Relaxed surfaces of Ti2Co3Ni3 (P63/mmc)

Miller indices refer to the conventional cell with roughly a = 5.1 Å, c = 8.3 Å. A slab's termination, or an adsorbate's site, needn't be the most stable one. Unless it was free, the lattice is the bulk crystal's, which may come from another functional.

A (0001) slab (12 Co, 12 Ni and 8 Ti atoms, net moment 12.5 μB), relaxed in r2SCAN with the first 16 atoms held:
32
Lattice="5.0396 0 0 -2.5198 4.3645 0 0 0 29.3188" pbc="T T F"
Ti 2.52 1.455 6.143
Ni 0 1.45 6.163
Ni -1.264 3.639 6.163
Ni 1.264 3.639 6.163
Ti 0 0 8.214
Co 2.52 0.015 8.174
Co 1.273 2.175 8.174
Co 3.767 2.175 8.174
Ni 1.301 0.751 10.277
Ni 3.739 0.751 10.277
Ti 0 2.91 10.277
Ni 2.52 2.862 10.277
Ti 0 0 12.365
Co 2.52 0 12.365
Co -1.26 2.182 12.365
Co 1.26 2.182 12.365
Ti 2.52 1.455 14.447
Ni 0 1.502 14.452
Ni -1.219 3.613 14.452
Ni 1.219 3.613 14.452
Ti 0 0 16.531
Co 2.52 0.003 16.54
Co 1.262 2.181 16.54
Co 3.778 2.181 16.54
Ni 1.294 0.747 18.625
Ni 3.745 0.747 18.625
Ti 0 2.91 18.618
Ni 2.52 2.87 18.625
Ti 0 0 20.668
Co -1.255 2.185 20.704
Co 1.255 2.185 20.704
Co 0 4.358 20.704

A (0001) slab with H added as an adsorbate (36 Co, 1 H, 36 Ni and 24 Ti atoms, net moment 37.2 μB), relaxed in r2SCAN with the first 48 atoms held:
97
Lattice="0 8.7289 0 -7.5595 4.3645 0 0 0 29.3188" pbc="T T F"
Ti -2.52 1.455 6.143
Ti -5.04 5.819 6.143
Ti 0 5.819 6.143
Ni 0 1.45 6.163
Ni -6.304 3.639 6.163
Ni -3.776 3.639 6.163
Ni -1.264 3.639 6.163
Ni -2.52 5.814 6.163
Ni -6.295 8.004 6.163
Ni -3.784 8.004 6.163
Ni -1.256 8.004 6.163
Ni -5.04 10.179 6.163
Ti 0 0 8.214
Co -3.767 2.175 8.174
Co -1.273 2.175 8.174
Co -5.04 4.379 8.174
Ti -2.52 4.364 8.214
Co 0 4.379 8.174
Co -6.287 6.539 8.174
Co -3.793 6.539 8.174
Co -1.247 6.539 8.174
Ti -5.04 8.729 8.214
Co -2.52 8.744 8.174
Co -6.312 10.904 8.174
Ni -1.301 0.751 10.277
Ti -5.04 2.91 10.277
Ni -2.52 2.862 10.277
Ti 0 2.91 10.277
Ni -6.259 5.116 10.277
Ni -3.821 5.116 10.277
Ni -1.219 5.116 10.277
Ni -5.04 7.227 10.277
Ni 0 7.227 10.277
Ti -2.52 7.274 10.277
Ni -6.341 9.48 10.277
Ni -3.739 9.48 10.277
Ti 0 0 12.365
Co -3.78 2.182 12.365
Co -1.26 2.182 12.365
Co -5.04 4.364 12.365
Ti -2.52 4.364 12.365
Co 0 4.364 12.365
Co -6.3 6.547 12.365
Co -3.78 6.547 12.365
Co -1.26 6.547 12.365
Ti -5.04 8.729 12.365
Co -2.52 8.729 12.365
Co -6.3 10.911 12.365
Ti -2.518 1.454 14.445
Ni -6.259 3.614 14.449
Ni -3.82 3.614 14.449
Ti -5.04 5.822 14.445
Ti -0.002 5.818 14.445
Ni -5.04 10.231 14.449
Ni 0.001 1.502 14.452
Ni -1.219 3.613 14.452
Ni -2.521 5.867 14.452
Ni -6.341 7.978 14.452
Ni -3.738 7.978 14.452
Ni -1.301 7.977 14.452
Co -3.774 2.179 16.529
Co -1.26 2.182 16.542
Ti -7.557 4.363 16.527
Co -5.04 4.371 16.529
Ti -2.522 4.363 16.527
Co 0 4.365 16.542
Co -6.299 6.546 16.542
Co -3.78 6.546 16.542
Co -1.259 6.547 16.542
Ti -5.04 8.731 16.527
Co -2.52 8.729 16.542
Co -6.305 10.908 16.529
Ni -1.291 0.745 18.613
Ti -5.04 2.91 18.561
Ni -2.522 2.865 18.631
Ti 0 2.91 18.637
Ni -6.26 5.112 18.631
Ni -3.819 5.112 18.631
Ni -1.229 5.11 18.613
Ni -5.04 7.238 18.613
Ti -2.52 7.274 18.637
Ni -6.337 9.481 18.631
Ni -3.743 9.481 18.631
Ni -7.557 11.594 18.631
Ti -7.555 4.362 20.649
Ti -2.524 4.362 20.649
Ti -5.04 8.734 20.649
Co -3.811 2.201 20.714
Co -1.263 2.167 20.696
Co -5.04 4.328 20.714
Co -0.011 4.375 20.696
Co -1.257 6.532 20.696
Co -6.285 6.551 20.696
Co -3.794 6.551 20.696
Co -2.508 8.739 20.696
Co -6.268 10.929 20.714
H -5.04 2.91 21.747

A (0001) slab with H added as an adsorbate (36 Co, 1 H, 36 Ni and 24 Ti atoms, net moment 38.1 μB), relaxed in r2SCAN with the first 48 atoms held:
97
Lattice="0 8.7289 0 -7.5595 4.3645 0 0 0 29.3188" pbc="T T F"
Ti -2.52 1.455 6.143
Ti -5.04 5.819 6.143
Ti 0 5.819 6.143
Ni 0 1.45 6.163
Ni -6.304 3.639 6.163
Ni -3.776 3.639 6.163
Ni -1.264 3.639 6.163
Ni -2.52 5.814 6.163
Ni -6.295 8.004 6.163
Ni -3.784 8.004 6.163
Ni -1.256 8.004 6.163
Ni -5.04 10.179 6.163
Ti 0 0 8.214
Co -3.767 2.175 8.174
Co -1.273 2.175 8.174
Co -5.04 4.379 8.174
Ti -2.52 4.364 8.214
Co 0 4.379 8.174
Co -6.287 6.539 8.174
Co -3.793 6.539 8.174
Co -1.247 6.539 8.174
Ti -5.04 8.729 8.214
Co -2.52 8.744 8.174
Co -6.312 10.904 8.174
Ni -1.301 0.751 10.277
Ti -5.04 2.91 10.277
Ni -2.52 2.862 10.277
Ti 0 2.91 10.277
Ni -6.259 5.116 10.277
Ni -3.821 5.116 10.277
Ni -1.219 5.116 10.277
Ni -5.04 7.227 10.277
Ni 0 7.227 10.277
Ti -2.52 7.274 10.277
Ni -6.341 9.48 10.277
Ni -3.739 9.48 10.277
Ti 0 0 12.365
Co -3.78 2.182 12.365
Co -1.26 2.182 12.365
Co -5.04 4.364 12.365
Ti -2.52 4.364 12.365
Co 0 4.364 12.365
Co -6.3 6.547 12.365
Co -3.78 6.547 12.365
Co -1.26 6.547 12.365
Ti -5.04 8.729 12.365
Co -2.52 8.729 12.365
Co -6.3 10.911 12.365
Ti -2.52 1.455 14.445
Ti -5.04 5.819 14.447
Ti 0 5.819 14.447
Ni 0 1.502 14.45
Ni -6.258 3.613 14.452
Ni -3.821 3.614 14.45
Ni -1.219 3.614 14.45
Ni -2.52 5.868 14.452
Ni -6.341 7.977 14.452
Ni -3.739 7.978 14.45
Ni -1.3 7.978 14.45
Ni -5.04 10.231 14.45
Co -3.78 2.182 16.537
Co -1.26 2.182 16.537
Ti -7.556 4.362 16.528
Co -5.038 4.366 16.541
Ti -2.52 4.369 16.528
Co -0.001 4.366 16.541
Co -6.299 6.545 16.541
Co -3.782 6.547 16.541
Co -1.258 6.547 16.541
Ti -5.043 8.727 16.528
Co -2.52 8.729 16.537
Co -6.3 10.909 16.541
Ni -1.298 0.749 18.619
Ti -5.029 2.904 18.627
Ni -2.52 2.866 18.619
Ti -0.011 2.904 18.627
Ni -6.265 5.11 18.627
Ni -3.813 5.113 18.627
Ni -1.227 5.113 18.627
Ni -5.041 7.235 18.627
Ti -2.52 7.286 18.627
Ni -6.334 9.475 18.627
Ni -3.742 9.478 18.619
Ni -7.558 11.599 18.627
Ti -0.048 0.028 20.658
Ti -2.52 4.309 20.658
Co -5.072 4.374 20.702
Co -3.772 6.514 20.702
Co -1.268 6.514 20.702
Co -6.275 6.57 20.702
Co -7.527 8.738 20.702
Ti -4.992 8.757 20.658
Co -6.324 10.934 20.702
Co -3.798 2.193 20.756
Co -1.242 2.193 20.756
Co -2.52 8.708 20.756
H -2.52 1.455 21.724

A (0001) slab with H added as an adsorbate (36 Co, 1 H, 36 Ni and 24 Ti atoms, net moment 38 μB), relaxed in r2SCAN with the first 48 atoms held:
97
Lattice="0 8.7289 0 -7.5595 4.3645 0 0 0 29.3188" pbc="T T F"
Ti -2.52 1.455 6.143
Ti -5.04 5.819 6.143
Ti 0 5.819 6.143
Ni 0 1.45 6.163
Ni -6.304 3.639 6.163
Ni -3.776 3.639 6.163
Ni -1.264 3.639 6.163
Ni -2.52 5.814 6.163
Ni -6.295 8.004 6.163
Ni -3.784 8.004 6.163
Ni -1.256 8.004 6.163
Ni -5.04 10.179 6.163
Ti 0 0 8.214
Co -3.767 2.175 8.174
Co -1.273 2.175 8.174
Co -5.04 4.379 8.174
Ti -2.52 4.364 8.214
Co 0 4.379 8.174
Co -6.287 6.539 8.174
Co -3.793 6.539 8.174
Co -1.247 6.539 8.174
Ti -5.04 8.729 8.214
Co -2.52 8.744 8.174
Co -6.312 10.904 8.174
Ni -1.301 0.751 10.277
Ti -5.04 2.91 10.277
Ni -2.52 2.862 10.277
Ti 0 2.91 10.277
Ni -6.259 5.116 10.277
Ni -3.821 5.116 10.277
Ni -1.219 5.116 10.277
Ni -5.04 7.227 10.277
Ni 0 7.227 10.277
Ti -2.52 7.274 10.277
Ni -6.341 9.48 10.277
Ni -3.739 9.48 10.277
Ti 0 0 12.365
Co -3.78 2.182 12.365
Co -1.26 2.182 12.365
Co -5.04 4.364 12.365
Ti -2.52 4.364 12.365
Co 0 4.364 12.365
Co -6.3 6.547 12.365
Co -3.78 6.547 12.365
Co -1.26 6.547 12.365
Ti -5.04 8.729 12.365
Co -2.52 8.729 12.365
Co -6.3 10.911 12.365
Ti -2.521 1.455 14.446
Ti -5.04 5.819 14.447
Ti 0 5.82 14.447
Ni 0 1.502 14.451
Ni -6.259 3.614 14.452
Ni -3.821 3.613 14.453
Ni -1.22 3.615 14.451
Ni -2.52 5.867 14.453
Ni -6.341 7.978 14.453
Ni -3.74 7.978 14.451
Ni -1.301 7.978 14.451
Ni -5.04 10.231 14.453
Co -3.776 2.18 16.545
Co -1.26 2.182 16.536
Ti -7.558 4.364 16.53
Co -5.04 4.366 16.542
Ti -2.522 4.367 16.53
Co 0 4.368 16.54
Co -6.298 6.545 16.54
Co -3.783 6.545 16.54
Co -1.258 6.546 16.54
Ti -5.043 8.729 16.53
Co -2.52 8.729 16.536
Co -6.301 10.911 16.542
Ni -1.294 0.747 18.617
Ti -5.033 2.906 18.628
Ni -2.511 2.862 18.63
Ti -0.005 2.908 18.614
Ni -6.268 5.113 18.629
Ni -3.816 5.11 18.63
Ni -1.227 5.112 18.625
Ni -5.041 7.236 18.625
Ni -0.002 7.236 18.629
Ti -2.521 7.279 18.614
Ni -6.333 9.478 18.63
Ni -3.734 9.473 18.63
Ti -0.053 0.031 20.669
Co -3.833 2.213 20.698
Ti -2.524 4.31 20.665
Co -5.08 4.388 20.705
Co -3.768 6.527 20.705
Co -1.272 6.507 20.692
Co -6.271 6.577 20.692
Co -7.537 8.729 20.705
Ti -4.994 8.76 20.665
Co -6.34 10.934 20.705
Co -1.247 2.201 20.762
Co -2.53 8.708 20.762
H -1.509 0.871 21.813

A (0001) slab with N added as an adsorbate (36 Co, 1 N, 36 Ni and 24 Ti atoms, net moment 36.5 μB), relaxed in r2SCAN with the first 48 atoms held:
97
Lattice="0 8.7289 0 -7.5595 4.3645 0 0 0 29.3188" pbc="T T F"
Ti -2.52 1.455 6.143
Ti -5.04 5.819 6.143
Ti 0 5.819 6.143
Ni 0 1.45 6.163
Ni -6.304 3.639 6.163
Ni -3.776 3.639 6.163
Ni -1.264 3.639 6.163
Ni -2.52 5.814 6.163
Ni -6.295 8.004 6.163
Ni -3.784 8.004 6.163
Ni -1.256 8.004 6.163
Ni -5.04 10.179 6.163
Ti 0 0 8.214
Co -3.767 2.175 8.174
Co -1.273 2.175 8.174
Co -5.04 4.379 8.174
Ti -2.52 4.364 8.214
Co 0 4.379 8.174
Co -6.287 6.539 8.174
Co -3.793 6.539 8.174
Co -1.247 6.539 8.174
Ti -5.04 8.729 8.214
Co -2.52 8.744 8.174
Co -6.312 10.904 8.174
Ni -1.301 0.751 10.277
Ti -5.04 2.91 10.277
Ni -2.52 2.862 10.277
Ti 0 2.91 10.277
Ni -6.259 5.116 10.277
Ni -3.821 5.116 10.277
Ni -1.219 5.116 10.277
Ni -5.04 7.227 10.277
Ni 0 7.227 10.277
Ti -2.52 7.274 10.277
Ni -6.341 9.48 10.277
Ni -3.739 9.48 10.277
Ti 0 0 12.365
Co -3.78 2.182 12.365
Co -1.26 2.182 12.365
Co -5.04 4.364 12.365
Ti -2.52 4.364 12.365
Co 0 4.364 12.365
Co -6.3 6.547 12.365
Co -3.78 6.547 12.365
Co -1.26 6.547 12.365
Ti -5.04 8.729 12.365
Co -2.52 8.729 12.365
Co -6.3 10.911 12.365
Ti -2.52 1.454 14.447
Ti -5.039 5.82 14.447
Ti -0.001 5.82 14.447
Ni -6.258 3.614 14.45
Ni -3.82 3.613 14.45
Ni -1.219 3.613 14.45
Ni -7.559 5.866 14.45
Ni -2.52 5.866 14.452
Ni -6.341 7.979 14.45
Ni -3.739 7.978 14.452
Ni -1.301 7.978 14.452
Ni -5.04 10.231 14.45
Co -1.26 2.175 16.538
Ti -7.556 4.366 16.528
Co -5.034 4.368 16.538
Ti -2.52 4.361 16.528
Co -0.006 4.368 16.538
Co -6.293 6.55 16.538
Co -3.776 6.549 16.547
Co -1.263 6.549 16.547
Ti -5.043 8.731 16.528
Co -2.52 8.725 16.547
Co -6.306 10.914 16.538
Co -3.779 10.904 16.538
Ti -5.04 2.91 18.624
Ni -2.52 2.865 18.617
Ti 0 2.91 18.624
Ni -6.261 5.114 18.617
Ni -3.812 5.117 18.633
Ni -1.228 5.117 18.633
Ni -5.034 7.234 18.633
Ni -0.006 7.234 18.633
Ti -2.52 7.274 18.63
Ni -6.338 9.479 18.617
Ni -3.742 9.471 18.633
Ni -1.298 9.471 18.633
Co -1.246 2.189 20.694
Co -5.038 4.349 20.694
Ti -2.52 4.31 20.654
Co -0.001 4.349 20.694
Ti -7.513 4.392 20.654
Co -3.852 6.505 20.738
Co -1.188 6.505 20.738
Co -6.312 6.556 20.694
Ti -5.086 8.756 20.654
Co -2.52 8.812 20.738
Co -6.287 10.92 20.694
Co -3.794 10.918 20.694
N -2.52 7.274 21.6
